Relaxed structures from a DFT study of interstitial Cu at the Ga core of the 30° Shockley partial in GaAs (F-43m)

They can include metastable forms and reference structures, such as a clean host or a free molecule. Learned potentials proposed many of the starting structures, and made any amorphous part.

The defect in the perfect supercell (As288CuGa288, net moment 1 μB), relaxed in r2SCAN:
577
Lattice="20.8284 -19.6372 0 20.8284 19.6372 0 0 0 16.0337" pbc="T T T"
Ga 23.147 -16.365 -0.002
Ga 9.258 -6.543 -0.001
As 9.259 -4.09 -0.001
As 30.005 -4.117 0.003
As 37.071 -4.121 0.027
Ga 4.632 -3.273 0
Ga 11.573 -3.272 -0.001
As 4.632 -0.819 -0.002
As 11.573 -0.818 -0.002
As 20.83 2.454 -0.001
As 34.713 2.542 0.003
Ga 23.144 3.273 -0.002
As 23.145 5.727 -0.001
Ga 18.517 6.543 0
Ga 25.458 6.546 -0.001
As 18.516 8.998 0.002
As 25.459 9 0
Ga 20.83 9.816 0.001
Ga 27.772 9.82 -0.001
As 20.832 12.271 0.001
As 27.773 12.274 0
Ga 16.223 13.062 -0.001
Ga 23.146 13.092 0.001
As 23.146 15.546 0.002
Ga 18.55 16.353 0
Cu 34.465 -2.276 0.436
Ga 19.678 -16.362 2.001
As 19.674 -13.908 2.002
As 26.616 -13.911 2.002
Ga 15.046 -13.085 2.004
Ga 21.988 -13.091 2.002
As 15.044 -10.632 2.003
As 21.986 -10.637 2.002
As 28.929 -10.64 2.002
Ga 10.414 -9.815 2.003
Ga 17.359 -9.815 2.003
Ga 24.299 -9.821 2.002
As 10.415 -7.361 2.003
As 17.358 -7.361 2.002
As 24.297 -7.366 2.003
As 31.244 -7.369 2.001
Ga 33.569 -6.579 1.984
Ga 12.729 -6.544 2.003
Ga 19.672 -6.544 2.002
Ga 26.61 -6.55 2.004
As 5.789 -4.091 2.005
As 12.729 -4.09 2.003
As 19.671 -4.091 2.002
As 26.598 -4.094 2.006
As 33.555 -4.11 2.009
Ga 8.102 -3.272 2.003
Ga 15.043 -3.272 2.002
Ga 21.984 -3.272 2.003
Ga 28.902 -3.268 2.025
As 1.163 -0.819 2.003
As 8.102 -0.818 2.002
As 15.044 -0.818 2.002
As 21.987 -0.818 2.002
As 28.924 -0.817 2.004
As 35.889 -0.808 2.01
Ga 3.477 0 2.003
Ga 10.416 0 2.003
Ga 17.358 -0.001 2.002
Ga 24.3 0 2.002
Ga 31.238 0.004 2.007
Ga 38.222 0.001 1.985
As 3.475 2.455 2.003
As 10.416 2.454 2.002
As 17.359 2.453 2.002
As 24.301 2.455 2.002
As 31.241 2.459 2.004
As 38.191 2.456 2.001
Ga 5.789 3.272 2.003
Ga 12.73 3.271 2.003
Ga 19.673 3.271 2.003
Ga 26.615 3.274 2.003
Ga 33.544 3.298 2.026
As 12.73 5.725 2.002
As 19.673 5.725 2.004
As 26.615 5.728 2.003
As 33.555 5.745 2.007
Ga 8.102 6.543 2.002
Ga 15.045 6.541 2.002
Ga 21.987 6.545 2.004
Ga 28.929 6.547 2.002
As 15.046 8.996 2.002
As 21.988 8.999 2.005
As 28.93 9.002 2.003
Ga 10.415 9.812 2.001
Ga 17.362 9.807 2.012
Ga 24.301 9.818 2.004
As 17.366 12.26 2.014
As 24.302 12.273 2.005
Ga 19.679 13.087 2.008
Ga 26.616 13.092 2.004
As 19.688 15.543 2.014
Ga 21.999 16.364 2.012
Ga 35.964 -3.338 2.078
As 20.832 -17.182 4.006
Ga 23.146 -16.364 4.007
As 16.202 -13.909 4.006
As 23.145 -13.91 4.007
Ga 18.516 -13.09 4.007
Ga 25.459 -13.092 4.006
As 11.571 -10.628 4.009
As 18.515 -10.636 4.006
As 25.458 -10.637 4.006
Ga 13.886 -9.815 4.007
Ga 20.829 -9.819 4.007
Ga 27.772 -9.82 4.006
As 13.886 -7.361 4.007
As 20.828 -7.365 4.007
As 27.773 -7.365 4.005
Ga 9.257 -6.543 4.007
Ga 16.2 -6.544 4.007
Ga 23.141 -6.547 4.007
Ga 30.087 -6.548 4.007
As 9.258 -4.089 4.007
As 16.2 -4.09 4.006
As 23.136 -4.092 4.008
As 30.082 -4.092 4.01
Ga 4.636 -3.272 4.011
Ga 11.572 -3.272 4.007
Ga 18.513 -3.272 4.006
Ga 25.447 -3.273 4.011
Ga 32.397 -3.272 4.012
As 4.633 -0.818 4.007
As 11.573 -0.818 4.007
As 18.515 -0.819 4.006
As 25.455 -0.819 4.007
As 32.401 -0.818 4.003
As 39.35 -0.819 4.006
Ga 0.009 0 4.007
Ga 6.947 0.001 4.007
Ga 13.887 0 4.006
Ga 20.829 0 4.006
Ga 27.768 0.001 4.009
Ga 34.712 0.004 4.012
As 6.946 2.455 4.007
As 13.888 2.454 4.007
As 20.829 2.454 4.007
As 27.771 2.456 4.008
As 34.715 2.459 4.01
Ga 9.26 3.272 4.007
Ga 16.202 3.271 4.007
Ga 23.143 3.273 4.007
Ga 30.084 3.277 4.009
Ga 37.031 3.273 4.007
As 9.26 5.726 4.007
As 16.203 5.725 4.007
As 23.144 5.727 4.008
As 30.085 5.731 4.008
Ga 11.574 6.543 4.007
Ga 18.518 6.54 4.011
Ga 25.458 6.546 4.007
Ga 32.397 6.557 4.011
As 11.574 8.998 4.007
As 18.52 8.993 4.014
As 25.458 9.001 4.008
Ga 13.89 9.812 4.007
Ga 20.833 9.815 4.011
Ga 27.772 9.82 4.008
As 13.89 12.267 4.006
As 20.834 12.27 4.012
As 27.773 12.274 4.008
Ga 16.21 13.063 4.023
Ga 23.148 13.09 4.011
As 23.153 15.544 4.015
Ga 18.545 16.365 4.023
As 37.067 -4.118 4.088
Ga 19.675 -16.364 6.011
As 19.673 -13.909 6.011
As 26.616 -13.91 6.011
Ga 15.043 -13.09 6.01
Ga 21.987 -13.091 6.011
As 15.043 -10.635 6.01
As 21.986 -10.637 6.011
As 28.93 -10.638 6.011
Ga 10.413 -9.811 6.012
Ga 17.357 -9.818 6.011
Ga 24.301 -9.819 6.011
As 10.414 -7.359 6.011
As 17.357 -7.364 6.011
As 24.3 -7.365 6.01
As 31.244 -7.365 6.011
Ga 12.729 -6.543 6.011
Ga 19.67 -6.546 6.011
Ga 26.614 -6.546 6.01
Ga 33.558 -6.549 6.009
As 5.79 -4.091 6.015
As 12.729 -4.09 6.011
As 19.667 -4.092 6.011
As 26.611 -4.092 6.011
As 33.557 -4.093 6.012
Ga 8.103 -3.271 6.013
Ga 15.043 -3.272 6.011
Ga 21.979 -3.273 6.011
Ga 28.924 -3.273 6.013
As 1.163 -0.818 6.012
As 8.104 -0.817 6.011
As 15.044 -0.818 6.01
As 21.984 -0.819 6.011
As 28.928 -0.818 6.01
As 35.874 -0.817 6.013
Ga 3.477 0 6.011
Ga 10.417 0 6.011
Ga 17.358 -0.001 6.01
Ga 24.298 0 6.011
Ga 31.241 0.002 6.009
Ga 38.189 0.001 6.009
As 3.474 2.455 6.011
As 10.417 2.454 6.011
As 17.359 2.453 6.011
As 24.299 2.454 6.011
As 31.243 2.456 6.01
As 38.188 2.455 6.011
Ga 5.788 3.273 6.011
Ga 12.731 3.272 6.011
Ga 19.673 3.271 6.013
Ga 26.613 3.275 6.011
Ga 33.556 3.278 6.013
As 12.731 5.726 6.011
As 19.674 5.724 6.015
As 26.614 5.729 6.011
As 33.557 5.732 6.012
Ga 8.102 6.545 6.011
Ga 15.046 6.542 6.011
Ga 21.988 6.545 6.013
Ga 28.928 6.549 6.011
As 15.046 8.996 6.012
As 21.989 8.999 6.015
As 28.929 9.003 6.012
Ga 10.416 9.816 6.011
Ga 17.363 9.808 6.02
Ga 24.302 9.818 6.014
As 17.366 12.262 6.027
As 24.303 12.272 6.015
Ga 19.679 13.087 6.017
Ga 26.617 13.092 6.013
As 19.685 15.543 6.027
Ga 21.997 16.364 6.02
Ga 35.866 -3.269 6.056
As 20.831 -17.182 8.015
Ga 23.146 -16.364 8.015
As 16.201 -13.908 8.014
As 23.145 -13.91 8.015
Ga 18.515 -13.091 8.014
Ga 25.459 -13.092 8.015
As 11.571 -10.631 8.014
As 18.514 -10.636 8.014
As 25.458 -10.637 8.014
Ga 13.886 -9.816 8.014
Ga 20.828 -9.819 8.014
Ga 27.772 -9.82 8.015
As 13.886 -7.362 8.015
As 20.828 -7.364 8.014
As 27.772 -7.365 8.014
Ga 9.258 -6.542 8.016
Ga 16.2 -6.544 8.014
Ga 23.142 -6.546 8.014
Ga 30.085 -6.546 8.015
As 9.261 -4.088 8.016
As 16.199 -4.091 8.015
As 23.138 -4.092 8.013
As 30.084 -4.091 8.016
As 37.032 -4.093 8.047
Ga 4.633 -3.273 8.02
Ga 11.574 -3.271 8.016
Ga 18.512 -3.273 8.015
Ga 25.45 -3.273 8.012
Ga 32.4 -3.273 8.013
As 4.634 -0.818 8.015
As 11.574 -0.818 8.015
As 18.514 -0.819 8.015
As 25.456 -0.818 8.013
As 32.402 -0.819 8.009
As 39.347 -0.819 8.012
Ga 0.005 0 8.015
Ga 6.947 0.001 8.015
Ga 13.888 0 8.015
Ga 20.828 -0.001 8.015
Ga 27.77 0.002 8.014
Ga 34.715 0.002 8.013
As 6.945 2.455 8.015
As 13.888 2.454 8.015
As 20.831 2.452 8.016
As 27.77 2.456 8.014
As 34.714 2.457 8.016
Ga 9.26 3.272 8.015
Ga 16.203 3.27 8.015
Ga 23.144 3.272 8.016
Ga 30.084 3.275 8.014
Ga 37.029 3.275 8.015
As 9.259 5.727 8.015
As 16.204 5.724 8.015
As 23.145 5.726 8.016
As 30.086 5.729 8.014
Ga 11.574 6.544 8.015
Ga 18.517 6.543 8.02
Ga 25.458 6.546 8.016
Ga 32.398 6.554 8.013
As 11.573 8.999 8.015
As 18.517 8.997 8.025
As 25.46 9 8.017
Ga 13.888 9.815 8.015
Ga 20.831 9.817 8.019
Ga 27.773 9.82 8.016
As 13.889 12.27 8.012
As 20.832 12.272 8.022
As 27.774 12.274 8.017
Ga 16.203 13.089 8.026
Ga 23.146 13.091 8.02
As 23.147 15.545 8.025
Ga 18.518 16.363 8.026
Ga 19.674 -16.363 10.019
As 19.673 -13.909 10.018
As 26.616 -13.91 10.019
Ga 15.043 -13.087 10.017
Ga 21.987 -13.091 10.019
As 15.043 -10.633 10.018
As 21.985 -10.637 10.018
As 28.93 -10.638 10.018
Ga 10.414 -9.812 10.018
Ga 17.358 -9.816 10.018
Ga 24.299 -9.82 10.018
As 10.415 -7.36 10.019
As 17.357 -7.362 10.018
As 24.298 -7.365 10.018
As 31.243 -7.366 10.018
Ga 12.729 -6.544 10.019
Ga 19.671 -6.545 10.018
Ga 26.611 -6.547 10.016
Ga 33.558 -6.55 10.015
As 5.792 -4.091 10.021
As 12.73 -4.09 10.02
As 19.669 -4.091 10.018
As 26.605 -4.093 10.015
As 33.562 -4.095 10.009
Ga 8.104 -3.271 10.02
Ga 15.043 -3.272 10.019
Ga 21.981 -3.273 10.017
Ga 28.916 -3.272 10.015
As 1.164 -0.818 10.018
As 8.103 -0.817 10.019
As 15.044 -0.818 10.019
As 21.986 -0.819 10.019
As 28.927 -0.818 10.017
As 35.877 -0.821 10.009
Ga 3.477 0 10.018
Ga 10.417 0 10.019
Ga 17.358 -0.001 10.019
Ga 24.299 0 10.018
Ga 31.241 0.002 10.01
Ga 38.19 0.002 10.016
As 3.474 2.454 10.019
As 10.417 2.454 10.019
As 17.359 2.453 10.019
As 24.301 2.455 10.019
As 31.243 2.457 10.016
As 38.188 2.456 10.018
Ga 5.788 3.273 10.019
Ga 12.731 3.272 10.019
Ga 19.673 3.27 10.02
Ga 26.614 3.274 10.019
Ga 33.553 3.285 10.015
As 12.731 5.726 10.019
As 19.675 5.723 10.021
As 26.615 5.728 10.02
As 33.556 5.737 10.015
Ga 8.102 6.544 10.019
Ga 15.046 6.542 10.018
Ga 21.988 6.544 10.021
Ga 28.928 6.548 10.018
As 15.046 8.996 10.018
As 21.989 8.998 10.022
As 28.93 9.002 10.02
Ga 10.415 9.816 10.02
Ga 17.358 9.822 10.028
Ga 24.303 9.818 10.021
As 17.355 12.279 10.034
As 24.304 12.272 10.022
Ga 19.671 13.093 10.024
Ga 26.617 13.092 10.021
As 19.666 15.547 10.034
Ga 21.983 16.364 10.028
Ga 35.878 -3.277 10.057
As 20.831 -17.181 12.024
Ga 23.145 -16.364 12.023
As 16.202 -13.904 12.021
As 23.144 -13.909 12.023
Ga 18.517 -13.088 12.022
Ga 25.458 -13.092 12.023
As 11.571 -10.628 12.021
As 18.515 -10.634 12.022
As 25.456 -10.638 12.022
Ga 13.887 -9.815 12.022
Ga 20.829 -9.818 12.023
Ga 27.77 -9.822 12.022
As 13.887 -7.361 12.023
As 20.828 -7.364 12.022
As 27.768 -7.367 12.021
Ga 30.082 -6.55 12.02
Ga 9.258 -6.543 12.024
Ga 16.201 -6.544 12.023
Ga 23.141 -6.546 12.022
As 9.259 -4.09 12.025
As 16.2 -4.09 12.023
As 23.136 -4.092 12.021
As 30.072 -4.094 12.016
Ga 4.634 -3.273 12.024
Ga 11.573 -3.272 12.024
Ga 18.514 -3.273 12.023
Ga 25.447 -3.273 12.018
Ga 32.385 -3.283 11.996
As 4.634 -0.819 12.023
As 11.573 -0.818 12.024
As 18.515 -0.819 12.023
As 25.455 -0.819 12.021
As 32.411 -0.825 12.004
As 39.355 -0.821 12.014
Ga 0.009 0 12.021
Ga 6.947 0 12.023
Ga 13.887 0 12.023
Ga 20.829 -0.001 12.023
Ga 27.769 0 12.019
Ga 34.72 0.018 11.996
As 6.945 2.454 12.023
As 13.888 2.454 12.023
As 20.83 2.453 12.025
As 27.772 2.455 12.023
As 34.713 2.47 12.016
Ga 9.259 3.272 12.023
Ga 16.202 3.27 12.023
Ga 23.144 3.272 12.024
Ga 30.085 3.277 12.019
Ga 37.032 3.279 12.02
As 9.259 5.726 12.023
As 16.203 5.724 12.023
As 23.145 5.727 12.025
As 30.086 5.731 12.022
Ga 11.573 6.544 12.023
Ga 18.517 6.541 12.024
Ga 25.458 6.546 12.024
Ga 32.397 6.557 12.018
As 11.573 8.998 12.024
As 18.519 8.995 12.025
As 25.459 9 12.026
Ga 13.89 9.811 12.021
Ga 20.832 9.817 12.025
Ga 27.772 9.819 12.024
As 13.893 12.263 12.013
As 20.833 12.271 12.024
As 27.773 12.274 12.025
Ga 16.198 13.114 12.036
Ga 23.147 13.09 12.025
As 23.15 15.544 12.025
Ga 18.493 16.36 12.036
As 36.993 -4.065 12.1
Ga 19.68 -16.354 14.028
As 19.677 -13.902 14.027
As 26.613 -13.913 14.027
Ga 15.046 -13.085 14.024
Ga 21.99 -13.088 14.027
As 15.044 -10.631 14.027
As 21.987 -10.634 14.027
As 28.924 -10.644 14.026
Ga 10.414 -9.814 14.027
Ga 17.359 -9.815 14.027
Ga 24.301 -9.819 14.027
As 10.415 -7.361 14.028
As 17.358 -7.362 14.027
As 24.298 -7.365 14.026
As 31.233 -7.377 14.025
Ga 33.55 -6.575 14.008
Ga 12.729 -6.544 14.028
Ga 19.672 -6.545 14.027
Ga 26.611 -6.549 14.024
As 5.789 -4.091 14.029
As 12.73 -4.09 14.028
As 19.67 -4.091 14.027
As 26.599 -4.094 14.022
As 33.518 -4.122 14.004
Ga 8.102 -3.272 14.029
Ga 15.044 -3.272 14.028
Ga 21.983 -3.273 14.027
Ga 28.904 -3.271 14.009
As 1.164 -0.82 14.025
As 8.103 -0.818 14.028
As 15.044 -0.818 14.028
As 21.986 -0.819 14.028
As 28.928 -0.818 14.024
As 35.887 -0.77 14.006
Ga 3.477 -0.001 14.027
Ga 10.416 0 14.028
Ga 17.358 -0.001 14.028
Ga 24.299 0 14.026
Ga 31.243 0.001 13.99
Ga 38.211 0.018 14.009
As 3.473 2.453 14.027
As 10.416 2.454 14.028
As 17.359 2.453 14.028
As 24.301 2.454 14.028
As 31.244 2.457 14.024
As 38.195 2.469 14.026
Ga 5.787 3.271 14.027
Ga 12.73 3.271 14.028
Ga 19.673 3.272 14.029
Ga 26.615 3.273 14.027
Ga 33.548 3.298 14.009
As 12.731 5.725 14.027
As 19.674 5.726 14.029
As 26.615 5.728 14.028
As 33.556 5.745 14.022
Ga 8.099 6.54 14.027
Ga 15.046 6.54 14.027
Ga 21.987 6.545 14.029
Ga 28.929 6.548 14.027
As 15.047 8.994 14.025
As 21.988 8.999 14.03
As 28.93 9.002 14.028
Ga 10.408 9.807 14.028
Ga 17.361 9.811 14.027
Ga 24.302 9.818 14.03
As 17.366 12.262 14.022
As 24.302 12.273 14.03
Ga 19.678 13.087 14.029
Ga 26.616 13.092 14.029
As 19.685 15.542 14.022
Ga 21.995 16.363 14.027
Ga 35.805 -3.226 14.149
As 20.833 -17.182 16.031
As 16.208 -13.892 16.031
As 23.144 -13.911 16.031
Ga 18.523 -13.081 16.032
Ga 25.457 -13.095 16.032
As 11.571 -10.631 16.032
As 18.518 -10.629 16.032
As 25.453 -10.642 16.031
Ga 13.886 -9.816 16.032
Ga 20.832 -9.815 16.032
Ga 27.767 -9.829 16.032
As 13.886 -7.362 16.032
As 20.829 -7.361 16.031
As 27.759 -7.376 16.031
Ga 30.072 -6.574 16.031
Ga 16.201 -6.544 16.032
Ga 23.143 -6.545 16.031
As 16.2 -4.09 16.032
As 23.139 -4.091 16.031
Ga 18.514 -3.273 16.032
Ga 25.452 -3.272 16.031
Ga 32.296 -3.338 15.988
As 18.515 -0.819 16.032
As 25.458 -0.818 16.03
As 32.387 -0.808 16.021
As 39.357 -0.826 16.014
Ga 0.012 0 16.029
Ga 6.946 0 16.032
Ga 13.887 0 16.032
Ga 20.829 0 16.032
Ga 27.772 0.001 16.03
Ga 34.742 0.123 15.989
As 6.945 2.454 16.032
As 13.887 2.454 16.032
As 27.772 2.455 16.031
Ga 9.259 3.271 16.032
Ga 16.202 3.271 16.032
Ga 30.085 3.274 16.03
Ga 37.052 3.297 16.031
As 9.258 5.725 16.031
As 16.203 5.725 16.032
As 30.086 5.729 16.031
Ga 11.573 6.542 16.032
Ga 32.398 6.553 16.031
As 11.573 8.996 16.031
Ga 13.89 9.808 16.029
As 13.898 12.263 16.014
